Relaxed structures from a DFT study of Sn on Si's site at the perfect 60° dislocation in Si (Fd-3m)

They can include metastable forms and reference structures, such as a clean host or a free molecule. Learned potentials proposed many of the starting structures, and made any amorphous part.

The defect in the dipole's cell (Si575Sn, charge +2), relaxed in r2SCAN:
576
Lattice="18.2425 -18.9558 -1.0481 21.6862 18.9558 0.6063 0 0 15.3992" pbc="T T T"
Si 23.813 -0.4 -0.182
Si 25.951 0.448 -0.189
Si 17.622 -2.761 -0.067
Si 19.819 -16.202 0.007
Si 22.103 -15.406 0.02
Si 20.048 -6.722 0.046
Si 22.261 -5.926 0.046
Si 15.47 -3.596 0
Si 22.099 -3.559 -0.037
Si 24.308 -2.736 -0.018
Si 15.486 -15.425 0.059
Si 15.637 -13.076 0.132
Si 22.268 -13.039 0.07
Si 24.541 -12.281 0.11
Si 17.842 -12.249 0.085
Si 17.89 -9.889 0.104
Si 24.583 -9.89 0.106
Si 20.101 -9.086 0.078
Si 13.497 -6.833 0.141
Si 26.827 -6.685 0.121
Si 15.64 -5.949 0.08
Sn 29.134 -3.267 0.123
Si 11.297 -3.172 0.138
Si 13.538 -9.151 0.17
Si 26.837 -9.1 0.166
Si 29.102 -5.907 0.187
Si 11.338 -9.882 0.341
Si 10.892 -0.925 0.327
Si 31.723 -2.586 0.362
Si 32.284 -0.279 0.446
Si 9.128 -6.137 0.477
Si 38.799 -0.424 0.51
Si 34.542 0.421 0.514
Si 6.913 -6.782 0.605
Si 9.144 -3.854 0.591
Si 34.957 2.748 0.724
Si 4.997 -2.742 0.756
Si 30.788 3.841 0.89
Si 33.02 6.769 0.875
Si 5.437 -0.407 0.967
Si 7.709 0.314 1.036
Si 1.146 0.411 0.971
Si 30.805 6.125 1.002
Si 8.399 2.622 1.132
Si 28.596 9.869 1.139
Si 29.045 0.899 1.155
Si 28.637 3.15 1.342
Si 10.84 3.29 1.341
Si 10.84 5.742 1.295
Si 26.436 6.818 1.339
Si 13.088 9.052 1.314
Si 26.396 9.136 1.31
Si 24.303 13.069 1.348
Si 17.674 5.91 1.435
Si 24.29 5.94 1.401
Si 13.094 6.628 1.36
Si 19.886 6.707 1.435
Si 19.835 9.072 1.403
Si 15.344 9.856 1.375
Si 22.045 9.879 1.377
Si 22.097 12.239 1.396
Si 15.395 12.25 1.372
Si 17.668 13.018 1.412
Si 24.465 15.421 1.421
Si 15.62 2.724 1.496
Si 22.305 2.747 1.548
Si 17.83 3.544 1.517
Si 24.456 3.589 1.483
Si 17.844 15.386 1.462
Si 20.126 16.187 1.474
Si 13.973 -0.453 1.671
Si 20.533 -0.413 1.726
Si 16.114 0.388 1.661
Si 22.711 0.405 1.736
Si 27.157 -0.26 1.784
Si 18.754 -15.4 1.943
Si 18.748 -3.568 1.874
Si 14.372 -2.803 1.918
Si 20.934 -2.761 1.866
Si 16.519 -16.237 1.967
Si 18.927 -13.039 2.001
Si 21.166 -12.24 1.995
Si 21.218 -9.871 2.004
Si 16.794 -9.098 2.033
Si 23.456 -9.083 2.021
Si 16.736 -6.743 2.007
Si 23.419 -6.701 1.983
Si 18.922 -5.929 1.962
Si 25.655 -5.887 2.022
Si 12.359 -3.905 2.044
Si 25.508 -3.5 1.96
Si 14.573 -12.262 2.063
Si 14.61 -9.925 2.093
Si 27.972 -9.93 2.112
Si 12.435 -6.187 2.117
Si 27.697 -2.555 2.123
Si 30.239 -6.661 2.153
Si 32.525 -5.889 2.244
Si 10.235 -9.161 2.302
Si 32.692 -3.501 2.31
Si 31.175 0.709 2.265
Si 10.229 -6.862 2.365
Si 35.021 -2.765 2.361
Si 35.513 -0.429 2.441
Si 8.128 -2.945 2.548
Si 37.777 0.38 2.455
Si 5.866 -5.961 2.55
Si 5.943 -3.636 2.653
Si 33.951 3.616 2.664
Si 10.846 -0.892 2.772
Si 31.746 2.936 2.759
Si 34.052 5.945 2.774
Si 2.192 -0.396 2.898
Si 4.478 0.406 2.935
Si 8.569 -0.664 2.957
Si 4.952 2.743 2.994
Si 29.713 6.829 2.975
Si 29.695 9.131 3.037
Si 7.297 3.465 3.059
Si 7.417 5.854 3.093
Si 27.548 6.046 3.246
Si 9.707 6.593 3.198
Si 11.97 9.874 3.234
Si 25.307 9.935 3.227
Si 12.146 2.626 3.321
Si 14.284 5.873 3.307
Si 16.519 6.688 3.347
Si 23.187 6.73 3.324
Si 16.481 9.068 3.31
Si 23.133 9.085 3.297
Si 18.719 9.857 3.327
Si 18.775 12.226 3.336
Si 25.346 12.262 3.261
Si 21.015 13.029 3.33
Si 25.545 2.814 3.435
Si 14.395 3.492 3.384
Si 27.645 3.721 3.372
Si 21.002 5.916 3.367
Si 21.198 15.39 3.391
Si 23.44 16.221 3.372
Si 12.69 0.309 3.5
Si 18.989 2.747 3.465
Si 21.175 3.556 3.453
Si 17.217 -0.423 3.628
Si 19.383 0.399 3.623
Si 23.915 -0.389 3.686
Si 26.073 0.514 3.704
Si 15.48 -3.6 3.845
Si 22.087 -3.555 3.819
Si 11.219 -2.992 3.85
Si 17.63 -2.766 3.789
Si 24.297 -2.741 3.848
Si 19.821 -16.197 3.859
Si 15.46 -15.433 3.896
Si 22.102 -15.395 3.869
Si 22.27 -13.029 3.919
Si 17.837 -12.254 3.932
Si 20.099 -9.087 3.927
Si 20.048 -6.721 3.893
Si 15.64 -5.955 3.935
Si 22.261 -5.923 3.894
Si 15.627 -13.078 3.971
Si 24.544 -12.267 3.957
Si 17.887 -9.892 3.952
Si 24.591 -9.875 3.955
Si 13.542 -9.182 4.049
Si 26.848 -9.079 4.015
Si 13.51 -6.872 4.046
Si 26.837 -6.655 3.97
Si 29.086 -5.766 4.029
Si 29.069 -3.311 4.009
Si 11.335 -9.905 4.197
Si 31.509 -2.64 4.188
Si 32.065 -0.306 4.206
Si 9.137 -6.092 4.315
Si 34.407 0.408 4.324
Si 6.924 -6.755 4.446
Si 9.137 -3.795 4.415
Si 38.813 -0.429 4.368
Si 5.021 -2.744 4.623
Si 34.918 2.733 4.558
Si 33.011 6.744 4.733
Si 1.137 0.418 4.817
Si 30.797 3.784 4.764
Si 5.537 -0.419 4.857
Si 30.797 6.081 4.864
Si 7.879 0.293 4.974
Si 8.432 2.628 4.993
Si 28.599 9.893 4.983
Si 26.423 6.858 5.134
Si 26.393 9.169 5.13
Si 10.856 3.297 5.2
Si 10.846 5.745 5.151
Si 24.289 5.952 5.249
Si 13.099 6.624 5.216
Si 13.093 9.043 5.174
Si 15.345 9.854 5.228
Si 22.046 9.88 5.229
Si 15.395 12.248 5.226
Si 22.099 12.241 5.249
Si 24.309 13.065 5.21
Si 15.608 2.724 5.343
Si 28.714 2.978 5.328
Si 24.442 3.6 5.343
Si 17.67 5.907 5.287
Si 19.884 6.705 5.288
Si 19.834 9.071 5.254
Si 17.67 13.012 5.265
Si 17.859 15.378 5.324
Si 24.48 15.42 5.285
Si 20.134 16.184 5.328
Si 22.297 2.753 5.392
Si 17.825 3.539 5.368
Si 13.839 -0.5 5.494
Si 16.008 0.376 5.496
Si 20.543 -0.413 5.558
Si 22.708 0.409 5.553
Si 18.747 -3.572 5.731
Si 20.929 -2.761 5.72
Si 27.24 -0.319 5.682
Si 16.502 -16.234 5.809
Si 18.744 -15.404 5.791
Si 21.163 -12.242 5.846
Si 23.414 -6.706 5.834
Si 18.928 -5.931 5.813
Si 12.285 -3.737 5.806
Si 25.533 -3.51 5.796
Si 14.373 -2.807 5.755
Si 18.922 -13.042 5.851
Si 14.589 -12.276 5.919
Si 21.215 -9.873 5.854
Si 16.799 -9.097 5.884
Si 23.454 -9.086 5.871
Si 16.743 -6.741 5.858
Si 12.386 -6.061 5.933
Si 25.649 -5.892 5.874
Si 27.784 -2.64 5.877
Si 14.626 -9.95 5.953
Si 27.974 -9.918 5.96
Si 30.228 -6.615 5.982
Si 10.238 -9.143 6.142
Si 32.517 -5.873 6.088
Si 32.64 -3.482 6.123
Si 10.22 -6.841 6.204
Si 34.989 -2.758 6.188
Si 35.463 -0.42 6.247
Si 31.367 0.65 6.222
Si 37.75 0.383 6.284
Si 5.884 -5.956 6.406
Si 8.191 -2.946 6.421
Si 29.089 0.878 6.407
Si 5.989 -3.627 6.516
Si 33.992 3.623 6.527
Si 31.805 2.933 6.632
Si 34.068 5.948 6.629
Si 2.174 -0.392 6.73
Si 4.44 0.419 6.745
Si 4.952 2.75 6.836
Si 29.705 6.85 6.814
Si 8.771 -0.721 6.914
Si 7.298 3.482 6.899
Si 7.418 5.868 6.937
Si 29.698 9.148 6.877
Si 9.708 6.605 7.046
Si 27.574 3.891 7.135
Si 27.499 6.173 7.062
Si 23.138 9.09 7.148
Si 11.963 9.903 7.07
Si 25.325 9.911 7.087
Si 25.364 12.248 7.117
Si 12.15 2.594 7.18
Si 14.393 3.48 7.24
Si 14.282 5.863 7.162
Si 21.01 5.915 7.218
Si 16.515 6.683 7.199
Si 23.193 6.738 7.175
Si 16.479 9.064 7.162
Si 18.717 9.854 7.178
Si 18.772 12.222 7.189
Si 21.011 13.026 7.181
Si 21.195 15.386 7.244
Si 23.428 16.225 7.217
Si 18.99 2.746 7.314
Si 25.557 2.793 7.262
Si 21.177 3.553 7.305
Si 17.214 -0.419 7.443
Si 12.752 0.283 7.423
Si 23.816 -0.403 7.517
Si 19.391 0.399 7.453
Si 25.956 0.443 7.509
Si 17.615 -2.761 7.632
Si 19.82 -16.2 7.707
Si 22.105 -15.402 7.719
Si 20.046 -6.723 7.746
Si 22.258 -5.927 7.745
Si 15.464 -3.597 7.7
Si 22.097 -3.561 7.662
Si 24.307 -2.741 7.683
Si 15.473 -15.434 7.759
Si 15.632 -13.083 7.832
Si 22.272 -13.033 7.769
Si 17.838 -12.253 7.784
Si 24.546 -12.27 7.81
Si 17.888 -9.892 7.803
Si 24.593 -9.876 7.806
Si 20.099 -9.088 7.778
Si 13.496 -6.833 7.841
Si 26.842 -6.65 7.82
Si 15.639 -5.95 7.78
Si 29.093 -3.307 7.836
Si 11.298 -3.173 7.837
Si 13.537 -9.151 7.87
Si 26.85 -9.076 7.866
Si 29.095 -5.761 7.885
Si 11.337 -9.881 8.041
Si 31.539 -2.637 8.05
Si 10.892 -0.925 8.027
Si 32.228 -0.328 8.143
Si 9.129 -6.137 8.177
Si 38.797 -0.424 8.21
Si 34.502 0.394 8.213
Si 6.914 -6.782 8.305
Si 9.145 -3.854 8.291
Si 34.94 2.73 8.424
Si 5.001 -2.742 8.456
Si 30.789 3.841 8.589
Si 33.02 6.77 8.574
Si 5.439 -0.407 8.666
Si 7.711 0.315 8.736
Si 1.145 0.412 8.671
Si 30.805 6.125 8.701
Si 8.4 2.623 8.832
Si 28.596 9.869 8.838
Si 29.043 0.911 8.852
Si 28.636 3.159 9.042
Si 10.841 3.291 9.04
Si 10.84 5.743 8.995
Si 26.437 6.818 9.039
Si 13.086 9.058 9.014
Si 26.397 9.136 9.01
Si 24.305 13.069 9.048
Si 17.674 5.91 9.135
Si 24.29 5.943 9.098
Si 13.093 6.632 9.059
Si 19.886 6.707 9.135
Si 19.836 9.071 9.102
Si 15.342 9.86 9.074
Si 22.046 9.879 9.078
Si 22.099 12.239 9.096
Si 15.389 12.255 9.072
Si 17.664 13.019 9.112
Si 24.471 15.42 9.121
Si 15.62 2.721 9.195
Si 22.305 2.747 9.245
Si 17.829 3.544 9.218
Si 24.455 3.592 9.174
Si 17.835 15.388 9.162
Si 20.121 16.188 9.174
Si 13.973 -0.454 9.371
Si 20.53 -0.413 9.423
Si 16.114 0.386 9.361
Si 22.708 0.404 9.432
Si 27.178 -0.294 9.454
Si 18.751 -15.401 9.641
Si 18.742 -3.569 9.571
Si 25.536 -3.5 9.638
Si 14.371 -2.803 9.619
Si 20.926 -2.762 9.559
Si 16.515 -16.238 9.665
Si 18.927 -13.04 9.7
Si 21.165 -12.239 9.694
Si 21.218 -9.871 9.703
Si 16.793 -9.099 9.732
Si 23.456 -9.082 9.72
Si 16.734 -6.745 9.707
Si 23.418 -6.701 9.682
Si 18.92 -5.93 9.662
Si 25.652 -5.885 9.72
Si 12.358 -3.906 9.745
Si 27.782 -2.611 9.68
Si 14.571 -12.263 9.763
Si 14.608 -9.926 9.792
Si 27.973 -9.923 9.809
Si 30.228 -6.623 9.836
Si 12.434 -6.187 9.817
Si 32.518 -5.883 9.945
Si 10.234 -9.161 10.002
Si 32.64 -3.496 9.984
Si 34.991 -2.764 10.046
Si 31.167 0.707 9.965
Si 10.228 -6.862 10.065
Si 35.501 -0.432 10.135
Si 8.13 -2.946 10.248
Si 37.769 0.379 10.151
Si 5.866 -5.961 10.25
Si 5.945 -3.636 10.353
Si 33.948 3.614 10.363
Si 10.847 -0.893 10.472
Si 31.745 2.933 10.457
Si 34.051 5.943 10.473
Si 2.195 -0.396 10.595
Si 4.48 0.407 10.633
Si 8.569 -0.664 10.657
Si 4.953 2.745 10.693
Si 29.713 6.83 10.674
Si 29.695 9.131 10.737
Si 7.298 3.467 10.758
Si 7.419 5.857 10.791
Si 27.548 6.046 10.947
Si 9.708 6.598 10.896
Si 11.963 9.898 10.92
Si 25.308 9.935 10.927
Si 12.147 2.625 11.02
Si 14.286 5.87 11.002
Si 16.519 6.688 11.046
Si 23.188 6.728 11.023
Si 16.481 9.069 11.008
Si 23.134 9.083 10.997
Si 18.72 9.856 11.025
Si 18.775 12.225 11.033
Si 25.346 12.261 10.961
Si 21.015 13.029 11.029
Si 25.548 2.812 11.115
Si 14.396 3.489 11.082
Si 27.647 3.722 11.074
Si 21.003 5.915 11.067
Si 21.203 15.39 11.085
Si 23.443 16.221 11.068
Si 12.69 0.309 11.2
Si 18.99 2.746 11.164
Si 21.175 3.556 11.151
Si 17.217 -0.424 11.328
Si 19.383 0.399 11.322
Si 23.914 -0.388 11.377
Si 26.073 0.511 11.366
Si 15.48 -3.601 11.545
Si 22.087 -3.556 11.501
Si 17.63 -2.766 11.489
Si 24.296 -2.741 11.52
Si 19.821 -16.197 11.557
Si 15.459 -15.433 11.595
Si 22.102 -15.395 11.568
Si 22.27 -13.029 11.618
Si 17.837 -12.254 11.631
Si 20.099 -9.088 11.626
Si 20.047 -6.721 11.592
Si 15.639 -5.956 11.635
Si 22.261 -5.924 11.592
Si 29.07 -3.312 11.644
Si 11.219 -2.992 11.551
Si 15.626 -13.079 11.67
Si 24.544 -12.267 11.656
Si 17.886 -9.892 11.651
Si 24.591 -9.875 11.654
Si 13.541 -9.183 11.749
Si 26.848 -9.08 11.714
Si 13.51 -6.873 11.746
Si 26.836 -6.655 11.666
Si 29.086 -5.767 11.731
Si 11.334 -9.906 11.896
Si 31.507 -2.64 11.891
Si 32.062 -0.305 11.906
Si 9.137 -6.092 12.015
Si 34.405 0.407 12.023
Si 6.923 -6.756 12.147
Si 9.137 -3.795 12.116
Si 38.813 -0.429 12.061
Si 5.021 -2.744 12.322
Si 34.917 2.733 12.257
Si 33.01 6.743 12.432
Si 1.137 0.418 12.513
Si 30.795 3.783 12.463
Si 5.537 -0.419 12.556
Si 30.795 6.08 12.564
Si 7.879 0.293 12.673
Si 8.432 2.628 12.692
Si 28.599 9.893 12.683
Si 10.846 5.745 12.848
Si 26.424 6.857 12.835
Si 26.393 9.168 12.831
Si 10.855 3.297 12.899
Si 24.292 5.945 12.946
Si 13.1 6.623 12.906
Si 13.094 9.042 12.856
Si 15.345 9.855 12.924
Si 22.047 9.878 12.928
Si 15.395 12.249 12.923
Si 22.099 12.24 12.947
Si 24.309 13.065 12.909
Si 15.609 2.723 13.042
Si 28.715 2.973 13.031
Si 24.447 3.591 13.035
Si 17.671 5.906 12.986
Si 19.884 6.704 12.987
Si 19.835 9.071 12.953
Si 17.67 13.012 12.96
Si 17.86 15.378 13.001
Si 24.48 15.42 12.983
Si 20.135 16.184 13.016
Si 22.298 2.752 13.09
Si 17.826 3.538 13.067
Si 13.841 -0.5 13.194
Si 16.009 0.376 13.196
Si 22.71 0.409 13.249
Si 20.545 -0.414 13.256
Si 27.215 -0.279 13.349
Si 18.753 -3.571 13.428
Si 20.938 -2.762 13.414
Si 27.694 -2.587 13.423
Si 16.505 -16.233 13.507
Si 18.747 -15.403 13.489
Si 18.923 -13.042 13.549
Si 21.163 -12.243 13.545
Si 23.415 -6.707 13.533
Si 18.93 -5.93 13.513
Si 12.286 -3.738 13.507
Si 25.496 -3.511 13.469
Si 14.374 -2.807 13.455
Si 14.59 -12.275 13.618
Si 21.215 -9.873 13.553
Si 16.8 -9.096 13.583
Si 23.453 -9.088 13.57
Si 16.744 -6.741 13.557
Si 12.386 -6.062 13.633
Si 25.651 -5.896 13.571
Si 14.627 -9.949 13.652
Si 27.974 -9.924 13.658
Si 30.241 -6.654 13.666
Si 10.238 -9.143 13.842
Si 32.523 -5.876 13.791
Si 32.689 -3.482 13.804
Si 10.22 -6.842 13.904
Si 35.021 -2.76 13.872
Si 35.475 -0.418 13.941
Si 31.37 0.651 13.922
Si 37.758 0.384 13.979
Si 5.883 -5.956 14.106
Si 8.189 -2.945 14.122
Si 29.088 0.867 14.109
Si 5.987 -3.627 14.216
Si 33.992 3.624 14.227
Si 31.805 2.935 14.331
Si 34.069 5.949 14.328
Si 2.172 -0.392 14.427
Si 4.439 0.418 14.443
Si 4.95 2.749 14.534
Si 29.704 6.849 14.514
Si 8.77 -0.721 14.614
Si 7.297 3.48 14.598
Si 7.416 5.865 14.636
Si 29.698 9.148 14.577
Si 9.707 6.601 14.744
Si 27.574 3.888 14.837
Si 27.5 6.17 14.763
Si 23.139 9.086 14.848
Si 11.972 9.879 14.756
Si 25.325 9.911 14.787
Si 25.363 12.249 14.816
Si 12.149 2.595 14.879
Si 14.392 3.481 14.937
Si 14.281 5.865 14.857
Si 21.011 5.914 14.917
Si 16.515 6.683 14.897
Si 23.196 6.732 14.873
Si 16.479 9.063 14.859
Si 18.717 9.854 14.876
Si 18.772 12.223 14.885
Si 21.011 13.026 14.879
Si 21.191 15.387 14.937
Si 23.426 16.225 14.914
Si 18.992 2.746 15.014
Si 25.555 2.795 14.964
Si 21.179 3.553 15.004
Si 17.216 -0.418 15.143
Si 12.752 0.283 15.122
Si 19.395 0.398 15.153
